Relaxed structures from a DFT study of the etch step (*Ge)2(*GeCl)SiCl + HCl(g) → (*Ge)(*GeCl)SiCl2 + *GeH (HCl breaking the Si-Ge back bond; Ge in place of three of the site's Si neighbours) on Si(100)-(2×1), with one Cl on each dimer atom

They can include metastable forms, forms that only their symmetry keeps from distorting, and reference structures, such as a clean host or a free molecule. Many lattices were held, and may come from another functional. Learned potentials proposed many of the starting structures, and made any amorphous part.

A slab (9 Cl, 3 Ge, 17 H and 53 Si atoms), relaxed in r2SCAN+rVV10 with the first 32 atoms held:
82
Lattice="10.8715 0 0 0 10.8715 0 0 0 27.5" pbc="T T F"
H 0.805 0.805 6.004
H 6.24 0.804 6
H 1.913 1.913 6.004
H 7.35 1.914 6
H 3.523 3.523 6.004
H 8.958 3.522 6
H 4.63 4.63 6.004
H 10.068 4.632 6
H 0.804 6.24 6
H 6.241 6.241 6.004
H 1.914 7.35 6
H 7.348 7.348 6.004
H 3.522 8.958 6
H 8.959 8.959 6.004
H 4.632 10.068 6
H 10.066 10.066 6.004
Si 0 0 6.927
Si 5.436 0 6.927
Si 2.718 2.718 6.927
Si 8.154 2.718 6.927
Si 0 5.436 6.927
Si 5.436 5.436 6.927
Si 2.718 8.154 6.927
Si 8.154 8.154 6.927
Si 4.077 1.359 8.286
Si 9.513 1.359 8.286
Si 1.359 4.077 8.286
Si 6.795 4.077 8.286
Si 4.077 6.795 8.286
Si 9.513 6.795 8.286
Si 1.359 9.513 8.286
Si 6.795 9.513 8.286
Si 8.139 0.016 9.642
Si 5.453 2.7 9.641
Si 10.858 2.732 9.639
Si 8.165 5.422 9.637
Si 2.699 5.464 9.644
Si 0.028 8.135 9.641
Si 5.403 8.176 9.641
Si 2.739 10.844 9.641
Si 1.358 1.341 10.926
Si 4.081 4.089 10.926
Si 6.777 6.798 10.921
Si 9.528 9.514 10.927
Si 9.52 4.087 11.045
Si 6.783 1.344 11.061
Si 1.382 6.821 11.08
Si 4.054 9.493 11.084
Si 2.728 2.707 12.218
Si 8.145 8.159 12.222
Si 5.427 5.449 12.266
Si 0.026 10.846 12.277
Si 8.163 2.712 12.411
Si 10.867 5.474 12.423
Si 2.698 8.176 12.541
Si 5.423 10.84 12.456
Si 9.555 1.298 13.671
Si 3.982 1.373 13.684
Ge 1.397 4.028 13.715
Si 6.784 4.145 13.657
Si 9.462 6.881 13.681
Si 6.853 9.437 13.712
Ge 4.154 6.759 13.87
Si 1.281 9.576 13.851
Si 0.427 2.222 14.917
Ge 4.996 3.162 14.899
Si 7.733 5.883 14.893
Si 8.613 10.418 14.896
Si 2.177 0.585 14.964
Si 3.235 4.848 14.984
Si 6.089 7.627 15.009
Si 10.271 8.678 14.964
Cl 2.762 8.339 16.704
Cl 8.12 0.117 16.805
Cl 10.765 2.704 16.84
Cl 8.253 5.268 16.78
Cl 2.717 0.523 16.949
Cl 5.584 2.682 16.93
H 2.657 7.06 16.9
Cl 10.369 8.152 16.948
Cl 2.744 4.981 17.004
Cl 6.006 8.074 17.01

A slab (9 Cl, 3 Ge, 17 H and 53 Si atoms), relaxed in r2SCAN+rVV10 with the first 32 atoms held:
82
Lattice="10.8715 0 0 0 10.8715 0 0 0 27.5" pbc="T T F"
H 0.805 0.805 6.004
H 6.24 0.804 6
H 1.913 1.913 6.004
H 7.35 1.914 6
H 3.523 3.523 6.004
H 8.958 3.522 6
H 4.63 4.63 6.004
H 10.068 4.632 6
H 0.804 6.24 6
H 6.241 6.241 6.004
H 1.914 7.35 6
H 7.348 7.348 6.004
H 3.522 8.958 6
H 8.959 8.959 6.004
H 4.632 10.068 6
H 10.066 10.066 6.004
Si 0 0 6.927
Si 5.436 0 6.927
Si 2.718 2.718 6.927
Si 8.154 2.718 6.927
Si 0 5.436 6.927
Si 5.436 5.436 6.927
Si 2.718 8.154 6.927
Si 8.154 8.154 6.927
Si 4.077 1.359 8.286
Si 9.513 1.359 8.286
Si 1.359 4.077 8.286
Si 6.795 4.077 8.286
Si 4.077 6.795 8.286
Si 9.513 6.795 8.286
Si 1.359 9.513 8.286
Si 6.795 9.513 8.286
Si 2.726 0.009 9.637
Si 8.121 0.026 9.641
Si 5.442 2.698 9.648
Si 10.857 2.739 9.649
Si 2.7 5.447 9.649
Si 8.201 5.402 9.638
Si 0.021 8.117 9.635
Si 5.413 8.181 9.629
Si 6.817 6.797 10.875
Si 9.506 9.5 10.892
Si 1.363 1.385 10.957
Si 4.059 4.061 10.952
Si 4.078 9.551 11.033
Si 6.775 1.362 11.081
Si 9.538 4.069 11.101
Si 1.356 6.777 11.077
Si 5.481 5.433 12.18
Si 8.151 8.145 12.217
Si 10.847 10.858 12.209
Si 2.719 2.72 12.338
Si 2.693 8.222 12.383
Si 8.143 2.713 12.47
Si 0.026 5.425 12.531
Si 5.415 10.868 12.486
Ge 4.193 6.835 13.593
Si 9.507 1.213 13.68
Si 6.752 4.188 13.698
Si 9.439 6.855 13.7
Si 6.842 9.418 13.697
Si 1.267 9.573 13.681
Si 3.975 1.372 13.79
Ge 1.381 3.943 13.942
H 3.274 5.755 14.201
Si 7.664 5.954 14.943
Si 10.364 8.632 14.896
Si 8.632 10.297 14.919
Si 2.156 0.426 14.99
Si 0.342 2.064 14.994
Ge 5.03 3.171 15.014
Si 5.964 7.657 14.963
Si 2.995 4.327 15.762
Cl 6.029 2.419 16.794
Cl 10.325 2.568 16.782
Cl 2.911 6.111 16.773
Cl 10.826 8.121 16.833
Cl 2.695 10.526 16.818
Cl 8.146 5.488 16.882
Cl 5.563 8.214 16.893
Cl 8.213 10.647 16.895
Cl 2.618 3.008 17.31

A slab (9 Cl, 3 Ge, 17 H and 53 Si atoms), relaxed in r2SCAN+rVV10 with the first 32 atoms held:
82
Lattice="10.8715 0 0 0 10.8715 0 0 0 27.5" pbc="T T F"
H 0.805 0.805 6.004
H 6.24 0.804 6
H 1.913 1.913 6.004
H 7.35 1.914 6
H 3.523 3.523 6.004
H 8.958 3.522 6
H 4.63 4.63 6.004
H 10.068 4.632 6
H 0.804 6.24 6
H 6.241 6.241 6.004
H 1.914 7.35 6
H 7.348 7.348 6.004
H 3.522 8.958 6
H 8.959 8.959 6.004
H 4.632 10.068 6
H 10.066 10.066 6.004
Si 0 0 6.927
Si 5.436 0 6.927
Si 2.718 2.718 6.927
Si 8.154 2.718 6.927
Si 0 5.436 6.927
Si 5.436 5.436 6.927
Si 2.718 8.154 6.927
Si 8.154 8.154 6.927
Si 4.077 1.359 8.286
Si 9.513 1.359 8.286
Si 1.359 4.077 8.286
Si 6.795 4.077 8.286
Si 4.077 6.795 8.286
Si 9.513 6.795 8.286
Si 1.359 9.513 8.286
Si 6.795 9.513 8.286
Si 8.131 0.023 9.642
Si 5.459 2.695 9.642
Si 10.851 2.74 9.639
Si 8.172 5.416 9.639
Si 2.701 5.453 9.644
Si 0.019 8.133 9.638
Si 5.414 8.174 9.639
Si 2.739 10.852 9.639
Si 1.358 1.36 10.918
Si 4.082 4.071 10.928
Si 6.793 6.794 10.921
Si 9.51 9.513 10.918
Si 6.795 1.359 11.079
Si 9.511 4.077 11.067
Si 1.358 6.795 11.066
Si 4.077 9.513 11.067
Si 10.868 0.003 12.236
Si 2.725 2.706 12.241
Si 5.449 5.425 12.245
Si 8.147 8.158 12.239
Si 8.166 2.714 12.472
Si 10.854 5.452 12.452
Si 2.701 8.169 12.453
Si 5.438 10.859 12.47
Si 9.577 1.284 13.724
Si 3.99 1.382 13.711
Si 6.772 4.16 13.718
Si 9.449 6.871 13.711
Si 6.866 9.45 13.728
Si 1.282 9.575 13.71
Ge 1.397 4.011 13.756
Ge 4.139 6.751 13.758
Si 2.208 0.473 14.942
Ge 4.933 3.215 14.939
Si 7.678 5.947 14.943
Si 10.366 8.658 14.927
Si 8.658 10.367 14.937
Si 0.486 2.168 14.972
Si 3.196 4.952 15.005
Si 5.981 7.667 14.974
Cl 10.861 2.641 16.904
Cl 2.719 5.423 16.939
Cl 8.2 5.424 16.863
Cl 5.505 8.146 16.913
Cl 10.867 8.153 16.855
Cl 2.737 10.824 16.857
Cl 8.18 10.86 16.872
Cl 5.446 2.647 16.984
H 7.548 2.886 18.356
Cl 8.208 2.73 19.446

A slab (9 Cl, 3 Ge, 17 H and 53 Si atoms), relaxed in r2SCAN+rVV10 with the first 32 atoms held:
82
Lattice="10.8715 0 0 0 10.8715 0 0 0 27.5" pbc="T T F"
H 0.805 0.805 6.004
H 6.24 0.804 6
H 1.913 1.913 6.004
H 7.35 1.914 6
H 3.523 3.523 6.004
H 8.958 3.522 6
H 4.63 4.63 6.004
H 10.068 4.632 6
H 0.804 6.24 6
H 6.241 6.241 6.004
H 1.914 7.35 6
H 7.348 7.348 6.004
H 3.522 8.958 6
H 8.959 8.959 6.004
H 4.632 10.068 6
H 10.066 10.066 6.004
Si 0 0 6.927
Si 5.436 0 6.927
Si 2.718 2.718 6.927
Si 8.154 2.718 6.927
Si 0 5.436 6.927
Si 5.436 5.436 6.927
Si 2.718 8.154 6.927
Si 8.154 8.154 6.927
Si 4.077 1.359 8.286
Si 9.513 1.359 8.286
Si 1.359 4.077 8.286
Si 6.795 4.077 8.286
Si 4.077 6.795 8.286
Si 9.513 6.795 8.286
Si 1.359 9.513 8.286
Si 6.795 9.513 8.286
Si 8.131 0.023 9.642
Si 5.459 2.695 9.643
Si 10.851 2.74 9.639
Si 8.173 5.415 9.639
Si 2.7 5.453 9.644
Si 0.019 8.134 9.638
Si 5.414 8.174 9.639
Si 2.738 10.853 9.639
Si 1.359 1.362 10.919
Si 4.082 4.073 10.928
Si 6.793 6.796 10.92
Si 9.511 9.515 10.919
Si 6.795 1.359 11.08
Si 9.511 4.077 11.068
Si 1.357 6.795 11.066
Si 4.077 9.514 11.067
Si 10.869 0.005 12.239
Si 2.727 2.707 12.242
Si 5.45 5.426 12.244
Si 8.149 8.158 12.239
Si 8.164 2.716 12.473
Si 10.853 5.453 12.453
Si 2.701 8.17 12.452
Si 5.437 10.861 12.471
Si 9.575 1.285 13.726
Si 3.993 1.386 13.713
Si 6.767 4.159 13.719
Si 9.448 6.87 13.713
Si 6.867 9.451 13.727
Si 1.283 9.574 13.711
Ge 1.399 4.014 13.756
Ge 4.137 6.749 13.757
Si 2.209 0.476 14.938
Si 7.678 5.945 14.945
Si 10.369 8.657 14.928
Si 8.66 10.366 14.939
Si 0.487 2.171 14.969
Ge 4.938 3.211 14.952
Si 3.201 4.947 15.006
Si 5.982 7.665 14.965
Cl 0.006 2.654 16.905
Cl 2.721 5.436 16.937
Cl 8.191 5.428 16.865
Cl 0.014 8.162 16.855
Cl 5.51 8.153 16.912
Cl 2.736 10.848 16.864
Cl 8.174 10.853 16.873
Cl 5.485 2.66 16.977
H 3.059 8.273 18.276
Cl 2.687 8.114 19.492

A slab (9 Cl, 3 Ge, 17 H and 53 Si atoms), relaxed in r2SCAN+rVV10 with the first 32 atoms held:
82
Lattice="10.8715 0 0 0 10.8715 0 0 0 27.5" pbc="T T F"
H 0.805 0.805 6.004
H 6.24 0.804 6
H 1.913 1.913 6.004
H 7.35 1.914 6
H 3.523 3.523 6.004
H 8.958 3.522 6
H 4.63 4.63 6.004
H 10.068 4.632 6
H 0.804 6.24 6
H 6.241 6.241 6.004
H 7.348 7.348 6.004
H 1.914 7.35 6
H 3.522 8.958 6
H 8.959 8.959 6.004
H 4.632 10.068 6
H 10.066 10.066 6.004
Si 0 0 6.927
Si 5.436 0 6.927
Si 2.718 2.718 6.927
Si 8.154 2.718 6.927
Si 0 5.436 6.927
Si 5.436 5.436 6.927
Si 2.718 8.154 6.927
Si 8.154 8.154 6.927
Si 4.077 1.359 8.286
Si 9.513 1.359 8.286
Si 1.359 4.077 8.286
Si 6.795 4.077 8.286
Si 4.077 6.795 8.286
Si 9.513 6.795 8.286
Si 1.359 9.513 8.286
Si 6.795 9.513 8.286
Si 2.726 0.01 9.636
Si 8.123 0.024 9.642
Si 5.444 2.698 9.648
Si 10.858 2.739 9.649
Si 2.7 5.446 9.649
Si 8.202 5.402 9.641
Si 0.022 8.114 9.637
Si 5.416 8.179 9.628
Si 6.817 6.796 10.88
Si 9.504 9.498 10.894
Si 1.362 1.383 10.958
Si 4.059 4.061 10.955
Si 4.084 9.553 11.027
Si 6.78 1.363 11.083
Si 9.544 4.068 11.104
Si 1.358 6.777 11.08
Si 5.474 5.436 12.188
Si 8.151 8.142 12.223
Si 10.844 10.858 12.211
Si 2.718 2.719 12.34
Si 2.699 8.226 12.377
Si 8.146 2.714 12.475
Si 0.033 5.421 12.538
Si 5.422 10.864 12.484
Ge 4.185 6.841 13.602
Si 9.508 1.21 13.689
Si 6.75 4.188 13.697
Si 9.436 6.845 13.704
Si 6.848 9.418 13.705
Si 1.269 9.57 13.675
Si 3.976 1.361 13.781
Ge 1.392 3.94 13.956
H 3.243 5.79 14.219
Si 7.656 5.952 14.95
Si 10.373 8.619 14.891
Si 8.642 10.289 14.932
Si 2.159 0.417 14.988
Si 0.347 2.059 15.001
Ge 5.039 3.149 15.008
Si 5.959 7.661 14.97
Si 3.013 4.291 15.786
Cl 6.057 2.345 16.757
Cl 10.331 2.563 16.79
Cl 2.967 6.064 16.817
Cl 10.85 8.096 16.821
Cl 2.705 10.496 16.807
Cl 8.126 5.478 16.891
Cl 5.568 8.233 16.899
Cl 8.257 10.617 16.919
Cl 2.632 2.952 17.313
